Relaxed structures: amorphous SiO2/HfO2 with an oxide layer of 50% Ag and 50% C

Each slab has the added oxide between SiO2 below and HfO2 above. Learned potentials melted, quenched and relaxed it. DFT then relaxed only its middle, for up to 12 steps.

A slab (Ag4C4Hf24O106Si24), relaxed in r2SCAN:
162
Lattice="10.5 0 0 0 10.5 0 0 0 29" pbc="T T F"
O 8.519 3.264 5.128
O 7.074 5.351 5.057
O 4.987 6.878 5.217
O 9.658 9.838 5.249
O 0.181 1.954 5.397
O 0.359 4.674 5.409
O 10.15 7.222 5.42
O 5.812 2.971 5.496
O 3.707 4.437 5.532
O 2.232 6.563 5.487
O 7.643 7.976 5.498
Si 7.146 3.866 5.726
Si 6.57 6.749 5.708
Si 9.993 3.36 5.82
Si 3.713 6.039 5.88
Si 9.18 8.419 5.925
Si 0.029 0.477 6.048
Si 0.732 6.16 5.989
O 3.584 1.677 6.14
Si 4.358 3.107 6.229
O 1.559 10.446 6.257
Si 2.772 0.63 7.099
O 6.54 6.491 7.296
O 9.819 3.483 7.431
O 7.267 3.893 7.351
O 9.779 0.637 7.493
O 3.912 6.239 7.484
O 9.44 8.628 7.544
O 0.684 6.24 7.619
O 3.672 9.899 7.7
O 4.418 3.445 7.8
O 2.139 1.494 8.327
Si 8.556 4.02 8.305
Si 5.299 6.483 8.308
O 8.817 5.601 8.628
Si 9.726 9.904 8.569
O 5.281 7.999 8.901
Si 10.307 6.181 8.972
Si 4.235 9.224 9.055
Si 4.489 3.904 9.341
O 5.449 5.252 9.374
O 0.619 10.136 9.432
O 8.422 3.094 9.629
O 8.47 9.978 9.584
Si 1.42 1.051 9.714
O 10.319 7.582 9.825
O 4.913 10.466 9.839
O 3.008 8.592 9.896
O 0.417 5.095 10.009
O 3.122 4.354 10.087
O 0.312 2.085 10.24
O 4.957 2.572 10.156
Si 4.325 1.198 10.723
O 2.682 1.053 10.763
Si 9.352 2.49 10.825
Si 8.311 10.107 11.206
Si 10.455 7.88 11.444
Si 3.004 8.089 11.437
O 8.658 1.188 11.525
Si 3.079 4.901 11.639
Si 0.148 4.957 11.609
O 3.312 6.516 11.577
O 6.837 9.714 11.736
O 9.394 9.043 11.842
O 9.612 3.726 11.868
O 1.454 8.339 11.911
O 10.117 6.421 12.127
O 4.885 0.934 12.236
O 4.203 8.884 12.2
O 1.59 4.614 12.253
O 4.161 4.173 12.547
Si 5.443 9.903 12.617
O 0.687 1.162 13.363
Ag 5.613 5.356 13.437
C 1.629 1.533 13.922
Ag 5.107 2.463 14.156
O 5.723 9.772 14.157
O 2.57 1.909 14.494
O 10.453 4.846 14.537
O 7.247 5.695 14.768
O 0.683 7.82 14.82
C 0.964 4.856 15.075
Ag 7.99 7.82 15.201
C 1.204 8.762 15.225
Ag 6.736 0.373 15.53
C 7.217 4.735 15.614
O 1.985 4.849 15.638
O 1.79 9.697 15.598
O 8.832 9.666 15.84
O 6.061 4.205 15.959
O 8.288 4.254 16.114
O 7.11 0.771 17.643
O 0.237 0.714 17.727
O 3.708 0.721 17.748
O 0.264 3.52 17.68
O 3.627 3.514 17.671
O 0.242 6.01 17.7
O 3.655 6.006 17.71
O 0.331 8.715 17.671
O 3.697 8.74 17.715
O 6.998 8.669 17.676
Hf 9.047 9.84 17.724
Hf 5.28 4.788 17.921
O 7.177 5.771 17.864
Hf 9.112 4.798 17.956
Hf 1.954 4.654 18.093
Hf 5.387 9.841 18.135
Hf 1.967 9.927 18.09
O 5.657 3.175 19.078
O 8.747 3.193 19.106
Hf 0.166 2.06 19.175
Hf 3.713 2.097 19.176
Hf 7.173 7.312 19.218
Hf 0.205 7.37 19.228
Hf 7.23 1.883 19.295
Hf 3.668 7.342 19.258
O 8.923 8.407 19.285
O 1.946 3.195 19.506
O 1.957 8.496 19.556
O 5.412 8.457 19.598
O 1.947 0.707 19.684
O 5.443 0.673 19.719
O 8.947 0.692 19.674
O 1.949 5.934 19.695
O 5.36 5.913 19.673
O 9.011 5.921 19.688
O 0.191 1.839 21.368
O 3.688 1.839 21.365
O 7.194 1.836 21.364
O 0.194 7.088 21.362
O 3.688 7.09 21.366
O 7.193 7.087 21.362
O 0.192 4.559 21.563
O 3.692 4.561 21.561
O 7.192 4.559 21.555
O 0.191 9.811 21.558
O 3.691 9.812 21.563
O 7.192 9.808 21.558
Hf 5.442 0.424 21.847
Hf 8.942 0.426 21.849
Hf 1.942 5.676 21.85
Hf 5.442 5.675 21.846
Hf 8.942 5.674 21.844
Hf 1.94 0.426 21.85
Hf 7.191 3.089 22.947
Hf 0.191 8.337 22.948
Hf 7.192 8.337 22.947
Hf 0.191 3.088 22.954
Hf 3.691 3.088 22.95
Hf 3.69 8.338 22.951
O 1.941 1.794 23.325
O 5.441 1.792 23.319
O 8.942 1.793 23.324
O 1.939 7.043 23.325
O 5.443 7.041 23.32
O 8.943 7.043 23.317
O 1.942 4.236 23.377
O 5.442 4.234 23.373
O 8.938 4.236 23.375
O 1.938 9.486 23.375
O 5.442 9.483 23.374
O 8.94 9.485 23.375

A slab (Ag4C4Hf24O106Si24), relaxed in r2SCAN:
162
Lattice="10.5 0 0 0 10.5 0 0 0 29" pbc="T T F"
O 1.726 0.815 5.048
O 8.563 4.352 5.102
O 4.494 1.259 5.247
O 8.873 7.211 5.181
O 9.904 9.843 5.169
O 7.326 1.817 5.372
O 9.898 2.016 5.406
O 2.766 3.223 5.429
Si 0.227 0.651 5.71
Si 2.967 1.622 5.74
O 5.592 3.574 5.653
O 6.58 5.995 5.71
Si 8.563 2.838 5.787
Si 8.208 5.837 5.758
Si 5.797 2.002 5.915
O 1.761 5.754 5.934
Si 9.53 8.482 5.997
Si 2.728 4.519 6.383
Si 5.654 4.928 6.519
O 4.114 5.325 6.644
O 0.451 7.987 6.551
Si 1.43 6.865 7.085
O 8.553 8.902 7.21
O 0.432 0.506 7.326
O 2.876 1.287 7.335
O 8.64 5.703 7.329
O 8.455 3.114 7.401
O 5.712 1.647 7.486
O 2.737 7.598 7.715
O 2.188 3.916 7.798
O 6.353 4.644 7.965
Si 7.969 4.474 8.175
Si 1.719 0.686 8.31
O 0.811 6.047 8.337
O 6.681 10.021 8.628
Si 8.082 9.222 8.708
Si 5.957 0.934 8.89
Si 1.65 4.831 8.999
O 2.192 9.791 8.96
Si 2.801 8.327 9.162
O 7.897 7.84 9.545
O 1.379 1.599 9.607
O 9.119 10.157 9.572
O 8.353 4.487 9.721
O 4.343 8.26 9.684
O 4.611 0.675 9.77
O 6.884 1.911 9.796
O 2.934 5.326 9.88
O 0.617 4.146 10.001
O 1.948 7.627 10.39
Si 2.613 6.319 11.138
Si 1.373 1.41 11.228
Si 7.756 7.731 11.172
Si 9.267 10.274 11.198
Si 8.215 4.672 11.322
Si 4.71 8.202 11.278
Si 4.34 0.593 11.382
Si 7.02 1.924 11.411
O 0.284 0.237 11.576
Si 0.618 4.233 11.614
O 7.782 6.189 11.628
O 6.275 8.216 11.558
O 2.892 1.189 11.723
O 8.243 0.915 11.794
O 8.85 8.797 11.773
O 7.277 3.458 11.881
O 3.934 6.893 11.897
O 4.207 9.583 11.933
O 5.619 1.368 12.058
O 0.998 2.743 12.088
O 9.625 4.527 12.083
O 1.605 5.457 12.095
O 4.218 3.952 12.223
C 4.091 3.532 13.295
O 3.953 3.117 14.365
O 7.524 7.697 14.364
Ag 6.805 10.349 14.564
O 4.767 7.898 14.671
C 5.08 6.779 14.802
O 5.341 5.664 14.922
O 4.797 0.163 15.025
O 0.032 5.351 15.11
O 8.779 9.398 15.108
C 8.153 8.235 15.298
C 0.962 4.88 15.598
Ag 0.229 10.015 15.809
O 1.903 4.355 16.054
Ag 5.277 1.687 16.344
Hf 3.765 9.518 16.307
O 2.21 0.332 16.362
O 2.637 7.902 16.353
O 8.188 7.765 16.521
Ag 7.761 0.672 17.09
O 5.523 9.08 17.717
O 5.721 2.863 17.985
O 3.188 2.443 18.1
O 0.722 2.594 18.102
O 3.406 5.837 18.071
O 0.848 5.925 18.116
O 0.677 9.287 18.133
O 6.386 5.968 18.24
Hf 1.916 0.788 18.344
Hf 2.149 7.618 18.256
Hf 7.187 8.012 18.292
O 3.179 9.576 18.269
O 8.39 2.398 18.366
Hf 2.203 4.2 18.477
Hf 7.166 4.079 18.552
O 8.207 9.738 18.764
O 8.843 7.407 19.371
Hf 9.928 2.619 19.572
O 8.844 4.473 19.627
Hf 4.729 5.996 19.608
Hf 9.914 9.278 19.626
Hf 4.601 2.355 19.668
Hf 10.152 5.987 19.716
Hf 4.661 9.54 19.681
O 3.559 7.667 19.792
O 0.356 0.716 19.948
O 3.289 0.759 19.947
O 3.582 4.209 19.954
O 5.858 0.704 20.115
O 0.862 4.192 20.126
O 6.067 7.842 20.099
O 6.091 4.135 20.178
O 0.815 7.691 20.165
O 4.846 2.461 21.794
O 10.096 2.461 21.788
O 4.844 5.964 21.794
O 10.094 5.963 21.79
O 4.843 9.462 21.795
O 10.094 9.461 21.789
O 2.125 2.462 21.988
O 7.373 2.463 21.991
O 2.123 5.962 21.988
O 7.371 5.965 21.992
O 2.122 9.462 21.989
O 7.371 9.463 21.992
Hf 1.011 0.712 22.272
Hf 6.26 0.713 22.28
Hf 1.012 4.21 22.273
Hf 6.262 4.213 22.278
Hf 1.01 7.712 22.273
Hf 6.258 7.713 22.282
Hf 3.597 2.461 23.378
Hf 8.849 2.462 23.376
Hf 3.595 5.961 23.379
Hf 8.847 5.963 23.376
Hf 3.594 9.462 23.379
Hf 8.847 9.462 23.376
O 10.142 0.713 23.744
O 4.891 4.211 23.749
O 10.143 4.21 23.744
O 10.142 7.713 23.747
O 2.449 0.713 23.802
O 4.891 0.712 23.751
O 7.702 0.713 23.805
O 2.451 4.212 23.802
O 7.703 4.215 23.804
O 2.449 7.712 23.8
O 4.89 7.712 23.754
O 7.702 7.714 23.805

A slab (Ag4C4Hf24O106Si24), relaxed in r2SCAN:
162
Lattice="10.5 0 0 0 10.5 0 0 0 29" pbc="T T F"
O 9.453 1.031 5.114
O 2.692 1.472 5.127
O 0.976 9.902 5.106
O 3.265 4.152 5.349
O 9.105 8.671 5.313
O 3.424 9.337 5.299
O 4.354 6.725 5.372
O 8.498 3.562 5.496
Si 9.963 10.041 5.626
O 0.69 3.065 5.745
Si 2.359 10.477 5.721
O 5.934 4.643 5.784
O 8.193 6.123 5.84
Si 9.647 2.476 5.909
Si 2.338 2.895 5.877
Si 4.397 5.188 5.987
Si 4.208 8.184 6.119
Si 7.524 4.675 6.224
Si 8.807 7.499 6.446
O 5.645 8.907 6.398
O 9.979 10.101 7.248
O 10.143 7.243 7.309
O 2.252 0.192 7.353
O 2.799 2.696 7.433
O 9.347 2.107 7.472
O 3.351 7.867 7.472
O 7.481 0.161 7.6
O 3.961 5.355 7.556
O 7.769 8.031 7.553
Si 6.704 9.219 7.583
O 7.533 4.379 7.811
Si 9.003 0.622 8.029
Si 2.952 1.328 8.298
Si 3.072 6.487 8.308
O 1.5 6.109 8.441
O 4.458 0.77 8.562
Si 0.044 6.675 8.801
O 5.93 9.123 8.984
O 9.447 5.546 9.194
Si 8.039 4.776 9.306
O 9.135 0.803 9.627
O 2.084 1.278 9.624
O 3.647 6.802 9.746
Si 5.119 10.303 9.771
O 8.176 3.343 10.05
O 7.019 5.676 10.247
O 0.236 7.562 10.178
Si 9.177 2.154 10.546
Ag 5.743 2.702 10.488
O 0.168 2.813 10.489
O 3.951 9.417 10.528
O 5.988 0.641 10.774
Si 1.576 2.139 10.855
Si 3.813 7.87 10.933
O 4.698 4.754 10.971
O 2.679 3.246 11.151
Si 5.866 5.818 11.398
O 5.189 7.278 11.632
Si 0.815 7.736 11.717
O 2.439 7.751 11.781
O 1.496 1.168 12.127
O 8.851 1.793 12.052
Si 3.665 4.087 12.07
O 0.323 9.229 12.223
O 7.653 9.023 12.341
O 0.318 6.631 12.81
O 6.364 5.293 12.881
Si 0.869 0.019 13.03
O 4.71 3.203 12.962
O 2.816 5.114 12.951
C 7.433 9.899 13.062
Ag 8.711 6.198 13.492
Si 5.92 3.941 13.802
O 10.361 3.899 13.767
O 7.236 0.238 13.852
Hf 9.146 2.37 13.93
O 7.299 3.15 13.948
O 2.179 9.848 13.861
O 10.304 0.634 14.044
Hf 1.302 5.142 14.221
C 2.877 10.22 14.89
Ag 10.291 8.815 15.048
O 3.878 9.528 15.246
O 5.266 4.178 15.253
O 2.295 4.038 15.498
O 7.378 6.136 15.486
O 7.905 8.294 15.464
O 2.554 0.736 15.608
O 0.82 6.763 15.641
C 7.229 7.268 15.938
O 8.969 2.604 16.032
O 9.223 0.01 16.349
Ag 7.297 3.95 16.608
Hf 3.845 4.021 16.721
C 0.949 6.84 16.933
O 3.466 5.965 16.953
O 6.457 7.633 16.957
Hf 3.958 0.142 17.132
Si 9.299 1.456 17.112
Hf 7.634 9.602 17.085
O 5.934 10.493 17.186
O 4.621 2.083 17.537
O 1.153 8.003 17.457
O 0.793 5.785 17.624
O 5.664 5.018 17.842
O 0.186 1.687 17.861
O 3.776 8.764 18.036
O 8.028 1.278 18.149
Hf 4.593 6.94 18.156
O 2.719 3.655 18.551
O 8.581 8.968 18.644
O 2.714 0.321 18.688
Hf 6.159 1.547 18.885
O 8.514 6.051 19.112
Hf 2.019 8.709 19.297
Hf 1.396 1.658 19.366
Hf 1.712 5.111 19.352
Hf 6.832 5.106 19.431
O 2.966 6.801 19.472
O 5.717 0.04 19.914
O 6.102 3.284 19.914
O 5.845 6.763 19.871
O 0.383 7.197 19.946
O 0.61 3.498 19.978
Hf 8.879 7.733 19.979
O 0.685 10.262 19.951
O 1.952 1.623 21.559
O 7.202 1.623 21.56
O 1.951 5.117 21.557
O 7.201 5.119 21.562
O 1.95 8.622 21.554
O 7.199 8.621 21.559
O 4.673 1.618 21.748
O 9.924 1.626 21.755
O 4.673 5.115 21.753
O 9.922 5.121 21.753
O 4.672 8.617 21.751
O 9.922 8.622 21.755
Hf 0.541 3.374 22.043
Hf 5.791 3.368 22.041
Hf 0.536 6.871 22.038
Hf 5.787 6.867 22.042
Hf 0.538 10.373 22.041
Hf 5.789 10.369 22.041
Hf 3.205 1.617 23.142
Hf 8.454 1.622 23.146
Hf 3.202 5.115 23.142
Hf 8.454 5.12 23.146
Hf 3.2 8.616 23.14
Hf 8.45 8.62 23.145
O 1.91 3.372 23.518
O 7.159 3.371 23.518
O 1.906 6.872 23.51
O 7.156 6.874 23.517
O 1.908 10.368 23.514
O 7.157 10.371 23.517
O 4.352 3.364 23.567
O 9.602 3.374 23.571
O 4.347 6.865 23.566
O 9.598 6.87 23.567
O 4.349 10.367 23.564
O 9.599 10.373 23.566

A slab (Ag4C4Hf24O106Si24), relaxed in r2SCAN:
162
Lattice="10.5 0 0 0 10.5 0 0 0 30" pbc="T T F"
O 9.097 1.572 5.464
O 8.231 4.339 5.552
O 7.171 6.848 5.554
O 8.261 9.441 5.609
O 0.413 10.182 5.853
Si 9.341 0.075 6.115
O 5.529 4.785 6.224
Si 7.1 5.345 6.234
Si 7.196 8.347 6.242
O 3.192 10.084 6.205
Si 8.939 3.014 6.256
O 5.653 8.899 6.26
O 5.599 0.946 6.438
O 2.897 3.779 6.677
O 10.487 3.394 6.767
Si 4.717 10.113 6.825
Si 1.708 10.411 6.837
O 1.726 1.472 7.275
O 7.702 2.66 7.279
Si 1.526 3.075 7.341
Si 4.393 4.19 7.283
Si 6.295 1.896 7.576
O 9.164 0.213 7.733
O 7.541 5.536 7.794
O 7.702 8.119 7.771
O 5.116 2.912 7.978
O 1.435 9.415 8.093
O 4.487 10.1 8.434
O 4.138 5.215 8.515
Si 7.386 6.855 8.738
O 6.744 0.899 8.768
O 1.603 3.578 8.874
Si 8.28 0.438 9.053
O 5.848 6.997 9.237
O 9.05 1.693 9.71
Si 1.527 9.309 9.685
Si 4.973 5.757 9.794
O 8.447 6.682 9.929
Si 4.354 10.065 10.055
O 8.169 9.79 10.192
O 0.721 8.041 10.28
O 3.032 9.142 10.251
O 0.861 0.136 10.359
Si 1.282 3.808 10.423
O 5.962 4.6 10.401
O 5.63 9.41 10.738
O 4.036 0.97 10.845
O 1.688 5.3 10.848
O 10.239 3.637 10.862
O 4.045 6.359 10.963
Si 9.222 2.403 11.126
O 2.246 2.817 11.224
Si 7.1 9.518 11.431
Si 8.385 6.762 11.546
O 7.773 2.94 11.595
Si 6.811 4.221 11.747
Si 2.758 5.963 11.85
Si 0.592 7.846 11.89
O 7.44 7.993 11.942
Si 0.592 0.267 11.966
Si 3.088 1.671 11.96
O 9.936 1.378 12.188
O 7.752 5.443 12.187
O 9.86 6.865 12.191
O 1.973 7.232 12.5
O 2.01 0.667 12.642
O 0.24 9.294 12.565
O 7.165 10.461 12.698
O 5.785 4.029 12.957
O 3.26 4.958 13.006
O 3.853 2.36 13.211
Si 4.32 3.865 13.592
Ag 6.884 9.181 14.338
O 4.402 4.175 15.166
Ag 5.398 6.075 15.391
O 1.578 9.392 15.421
C 0.543 8.974 15.733
O 6.505 7.776 15.987
O 10.013 8.554 16.086
O 1.299 1.827 16.192
C 2.376 1.813 16.612
O 3.206 7.123 16.63
O 6.353 0.358 16.868
O 3.464 1.81 17.051
Ag 5.237 3.913 17.088
O 4.078 9.103 17.303
C 3.238 8.087 17.419
C 7.434 0.601 17.469
Hf 6.281 8.707 17.566
Ag 2.747 5.321 17.739
O 7.918 1.719 17.778
O 8.045 9.967 17.869
O 2.477 8.163 18.479
O 2.341 3.707 19.038
O 7.7 7.583 18.969
O 5.128 3.701 19.184
O 5.184 8.001 19.172
O 2.447 0.634 19.287
O 5.045 0.598 19.333
O 10.232 4.231 19.253
O 7.762 4.253 19.262
O 10.27 7.587 19.327
O 10.019 0.624 19.351
Hf 9.028 2.56 19.467
Hf 3.656 2.33 19.633
Hf 8.948 5.894 19.642
Hf 9.111 9.249 19.558
Hf 3.711 9.511 19.586
O 7.514 2.179 20.699
Hf 1.215 4.157 20.712
Hf 6.259 4.193 20.724
O 2.208 5.914 20.731
O 7.478 9.519 20.686
Hf 1.047 0.651 20.792
Hf 6.263 7.539 20.802
Hf 6.255 0.64 20.922
Hf 1.143 7.512 20.863
O 2.213 9.255 20.931
O 2.263 2.362 21.149
O 7.57 5.974 21.054
O 10.216 2.416 21.178
O 5.104 5.883 21.232
O 4.974 2.379 21.314
O 10.199 5.878 21.278
O 4.939 9.365 21.31
O 10.194 9.383 21.278
O 0.873 0.624 22.927
O 6.125 0.632 22.933
O 0.876 4.128 22.928
O 6.126 4.122 22.933
O 0.875 7.626 22.932
O 6.125 7.626 22.932
O 3.597 0.628 23.122
O 8.846 0.626 23.122
O 3.598 4.125 23.126
O 8.848 4.128 23.124
O 3.599 7.626 23.127
O 8.846 7.627 23.126
Hf 4.715 2.377 23.419
Hf 9.962 2.377 23.408
Hf 4.712 5.875 23.416
Hf 9.963 5.878 23.414
Hf 4.712 9.378 23.414
Hf 9.963 9.377 23.412
Hf 2.126 0.625 24.512
Hf 7.378 0.626 24.517
Hf 2.126 4.124 24.514
Hf 7.378 4.125 24.517
Hf 2.127 7.625 24.515
Hf 7.377 7.626 24.516
O 0.832 2.377 24.882
O 3.273 2.374 24.941
O 6.083 2.379 24.896
O 8.526 2.375 24.937
O 0.832 5.877 24.889
O 3.273 5.875 24.94
O 6.083 5.878 24.889
O 8.524 5.876 24.94
O 0.832 9.38 24.887
O 3.273 9.376 24.938
O 6.082 9.38 24.887
O 8.524 9.377 24.94

A slab (Ag4C4Hf24O106Si24), relaxed in r2SCAN:
162
Lattice="10.5 0 0 0 10.5 0 0 0 30" pbc="T T F"
O 8.393 4.509 5.425
O 8.244 7.063 5.415
O 7.973 9.884 5.5
O 0.347 5.81 5.636
O 7.394 2.097 5.767
O 5.726 4.216 5.9
O 3.001 4.612 5.929
Si 9.213 5.822 5.952
O 9.852 1.128 6.104
Si 7.237 3.66 6.204
Si 8.248 0.815 6.276
O 0.649 3.451 6.347
Si 8.273 8.459 6.257
Si 1.443 4.853 6.44
O 4.195 2.248 6.536
Si 4.308 3.884 6.624
O 9.821 8.393 6.693
Si 0.405 1.994 6.984
O 1.873 1.411 7.234
O 1.326 9.439 7.503
Si 3.43 1.327 7.624
O 9.158 5.789 7.578
O 7.431 8.527 7.672
O 3.8 10.243 7.729
O 7.784 0.582 7.83
O 7.485 3.846 7.817
O 1.698 5.361 7.97
Si 0.031 8.687 8.096
O 4.382 4.26 8.227
O 3.086 7.684 8.291
O 10.147 2.132 8.379
Si 2.68 9.255 8.351
Si 8.338 4.94 8.675
Si 7.905 9.722 8.711
Si 1.965 6.646 8.909
O 0.535 7.417 8.966
O 9.495 9.501 9.04
O 3.798 1.893 9.096
Si 4.448 3.315 9.579
O 7.369 5.832 9.56
O 9.305 4.184 9.72
Si 9.97 2.727 9.856
O 2.369 9.76 9.87
O 6.86 9.621 9.97
O 6.009 3.466 10.096
O 4.951 5.755 10.2
O 2.499 6.492 10.418
Si 6.336 5.021 10.506
O 0.869 2.888 10.631
O 9.024 1.723 10.745
O 3.596 3.635 10.918
Si 3.971 6.626 11.117
O 4.876 7.975 11.186
Si 5.731 9.368 11.154
O 4.551 10.472 11.181
Si 2.938 10.173 11.375
Ag 0.32 8.632 11.648
O 2.273 1.072 11.867
O 6.848 5.124 12.002
Si 1.354 2.364 12.094
Si 9.153 1.282 12.296
O 2.531 8.99 12.352
Si 3.553 4.121 12.472
O 3.732 5.765 12.491
O 6.565 9.423 12.547
O 9.156 10.122 12.513
O 10.477 1.966 12.904
O 2.095 3.543 12.928
O 0.459 6.642 12.877
O 7.731 1.372 13.146
O 8.791 6.308 13.196
O 4.688 3.524 13.439
Si 7.704 10.202 13.359
Si 7.348 5.59 13.46
C 10.024 6.534 13.717
O 6.307 6.703 14.031
Ag 2.421 7.516 13.993
O 7.386 4.288 14.395
O 5.065 0.558 14.703
O 7.724 9.811 14.907
Hf 5.81 3.236 15.02
O 10.173 6.666 14.965
C 4.288 10.235 15.235
O 3.431 6.131 15.384
O 3.081 10.322 15.534
Hf 5.224 6.989 15.613
O 4.938 9.113 15.764
Ag 8.502 7.024 16.228
O 4.193 2.974 16.295
O 5.615 5.004 16.274
O 6.703 1.949 16.404
Hf 6.614 10.432 16.469
Hf 3.443 4.761 16.854
O 6.543 7.362 17.135
O 1.474 4.552 17.244
O 0.324 2.666 17.385
O 10.46 10.061 17.36
O 1.552 8.526 17.543
O 4.941 0.47 17.63
C 0.513 3.868 17.728
C 0.321 8.87 17.657
Hf 3.191 9.909 17.755
O 4.135 6.495 17.905
Hf 5.437 2.443 18.095
O 9.963 8 18.096
O 7.6 10.184 18.124
Hf 6.154 5.694 18.306
O 2.219 0.821 18.485
O 6.986 3.821 18.476
O 4.362 4.063 18.616
O 10.252 4.453 18.589
Hf 0.277 1.124 18.83
O 8.127 6.032 18.948
O 8.908 2.061 19.327
O 3.728 8.948 19.361
Hf 8.605 4.058 19.669
Hf 8.661 7.827 19.784
Hf 7.714 0.522 19.9
O 6.111 1.777 19.879
Hf 3.726 7.09 19.857
O 10.029 9.958 19.95
Ag 2.88 3.207 20.095
O 5.545 6.199 20.151
O 0.944 2.161 20.369
O 2.013 6.373 20.433
O 7.392 9.111 20.631
O 7.861 6.614 21.326
O 10.03 7.723 21.327
O 9.417 3.793 21.542
O 4.328 4.137 21.777
O 4.345 0.757 21.937
O 6.959 0.755 21.886
O 9.666 0.86 21.915
O 6.856 4.202 21.896
O 4.395 7.607 21.901
Hf 0.253 9.667 21.851
O 1.574 4.23 22.12
Hf 0.904 6.226 22.103
Hf 5.835 2.484 22.273
Hf 5.941 6.017 22.303
O 1.645 0.571 22.444
Hf 0.503 2.428 22.38
O 1.667 8.175 22.65
Hf 5.742 9.696 22.616
Hf 8.517 7.438 22.974
O 6.541 7.965 23.105
Hf 8.428 4.13 23.298
O 9.82 5.863 23.31
Hf 3.121 4.233 23.422
O 9.255 9.338 23.413
Hf 8.295 0.817 23.451
Hf 3.221 0.953 23.584
Hf 3.361 7.579 23.559
O 4.468 2.554 23.813
O 7.189 2.569 23.781
O 4.546 5.845 23.822
O 7.39 5.804 23.8
O 9.664 2.487 23.932
O 2.092 5.988 23.864
O 1.99 2.563 23.985
O 3.922 9.534 24.008
O 6.679 10.374 24.191

A slab (Ag4C4Hf24O106Si24), relaxed in r2SCAN:
162
Lattice="10.5 0 0 0 10.5 0 0 0 29" pbc="T T F"
O 4.413 2.258 5.04
O 3.94 5.146 5.09
O 2.058 3.404 5.229
O 4.41 7.723 5.344
O 5.436 10.142 5.431
O 2.868 0.084 5.5
O 1.858 6.798 5.499
O 9.622 7.086 5.548
Si 3.628 3.621 5.574
O 0.536 1.276 5.737
O 7.02 7.79 5.705
Si 4.308 0.776 5.788
Si 3.434 6.524 5.826
O 0.703 9.109 5.918
Si 5.616 8.594 5.995
O 10.113 3.799 6.069
Si 0.883 2.815 6.158
O 7.891 5.193 6.178
Si 0.564 7.515 6.176
Si 1.424 10.497 6.237
Si 8.194 6.815 6.299
Si 8.693 3.921 6.843
O 8.135 2.381 6.89
O 3.928 3.719 7.162
O 4.317 1.161 7.38
O 3.536 6.479 7.436
O 5.439 8.671 7.612
O 1.507 2.741 7.674
O 0.491 7.145 7.772
O 1.609 0.13 7.859
O 6.822 0.281 7.908
O 8.406 7.182 7.88
Si 4.563 2.6 8.117
Si 7.302 1.797 8.174
O 6.127 2.892 8.215
O 8.848 4.271 8.403
Si 1.221 1.483 8.661
O 10.131 1.433 8.846
Si 9.74 7.282 8.818
Si 6.03 9.64 8.762
Si 4.042 6.421 8.935
O 5.546 5.817 9.162
O 4.029 2.74 9.624
O 7.834 1.719 9.715
O 2.946 5.515 9.694
O 9.821 8.67 9.665
O 7.036 8.845 9.721
O 4.807 10.204 9.71
O 4.062 7.791 9.801
Si 8.897 4.573 9.975
O 9.632 6.055 9.955
O 1.839 1.628 10.146
Si 9.362 1.726 10.23
O 7.378 4.532 10.583
O 9.645 3.283 10.712
Si 6.118 5.547 10.672
Si 4.274 9.069 10.756
Si 3.068 2.419 10.894
O 9.729 0.447 11.191
Si 9.745 9.295 11.178
Si 3.135 5.322 11.287
Si 6.965 8.383 11.273
O 6.854 6.798 11.383
O 2.531 3.844 11.585
O 4.775 5.23 11.576
O 2.942 9.207 11.632
O 5.526 8.93 11.823
O 8.347 8.882 11.931
O 2.389 6.573 12.033
O 0.461 8.598 11.984
O 3.751 1.624 12.079
Si 1.97 8.135 12.415
O 9.872 5.503 13.168
Ag 4.793 0.298 13.469
Ag 3.815 2.858 13.869
O 2.083 8.29 13.988
C 10.225 6.008 14.144
O 1.483 1.007 14.228
C 0.332 0.861 14.302
O 9.678 0.75 14.363
O 5.942 9.359 14.632
O 0.055 6.491 15.154
Ag 5.071 7.254 15.592
C 6.615 9.633 15.657
Ag 5.622 1.947 15.816
O 4.299 3.548 15.789
O 7.407 4.389 15.784
O 3.04 6.192 15.816
O 7.001 0.331 16.007
Hf 2.022 7.994 15.956
C 8.468 4.177 16.169
O 0.535 9.286 16.438
O 9.565 3.918 16.495
O 6.942 8.727 16.514
O 3.408 9.217 16.57
Hf 3.631 4.765 17.11
O 1.89 1.152 17.841
O 1.801 4.06 17.813
O 5.11 5.963 17.755
O 1.51 6.817 17.784
O 8.918 1.071 17.862
O 8.98 6.18 17.893
Hf 0.156 10.353 18.03
O 5.366 0.568 18.144
Hf 0.19 5.278 18.244
Hf 7.344 10.156 18.163
Hf 3.446 10.213 18.296
O 9.158 9.135 18.706
O 3.923 3.305 18.865
O 7.094 3.164 19.048
O 6.796 8.431 19.102
O 1.606 9.368 19.062
O 3.944 8.513 19.246
Hf 1.92 2.495 19.297
O 10.392 3.595 19.373
Hf 5.349 6.984 19.399
Hf 8.58 7.331 19.432
Hf 5.434 2.164 19.474
Hf 8.835 2.269 19.511
Hf 2.098 7.524 19.569
O 0.138 1.064 19.913
O 0.153 6.41 19.946
O 7.226 0.766 19.963
O 3.506 1.032 19.973
O 3.523 6.112 20.005
O 7.086 6.086 20.033
O 1.847 2.134 21.606
O 5.349 2.132 21.604
O 8.849 2.131 21.604
O 1.848 7.385 21.614
O 5.347 7.383 21.609
O 8.853 7.381 21.612
O 1.85 4.858 21.806
O 5.349 4.858 21.805
O 8.852 4.856 21.804
O 1.85 10.107 21.803
O 5.351 10.106 21.801
O 8.854 10.105 21.804
Hf 0.101 0.721 22.091
Hf 3.6 0.721 22.089
Hf 7.103 0.719 22.088
Hf 0.1 5.972 22.098
Hf 3.6 5.973 22.097
Hf 7.101 5.97 22.095
Hf 1.849 3.385 23.192
Hf 5.349 3.382 23.19
Hf 8.85 3.382 23.19
Hf 1.85 8.637 23.196
Hf 5.351 8.635 23.193
Hf 8.852 8.634 23.195
O 0.097 2.089 23.563
O 3.602 2.09 23.56
O 7.1 2.09 23.558
O 0.1 4.53 23.62
O 3.599 4.531 23.62
O 7.1 4.531 23.618
O 0.098 7.339 23.572
O 3.606 7.341 23.569
O 7.098 7.342 23.563
O 0.103 9.781 23.619
O 3.6 9.783 23.616
O 7.102 9.783 23.615
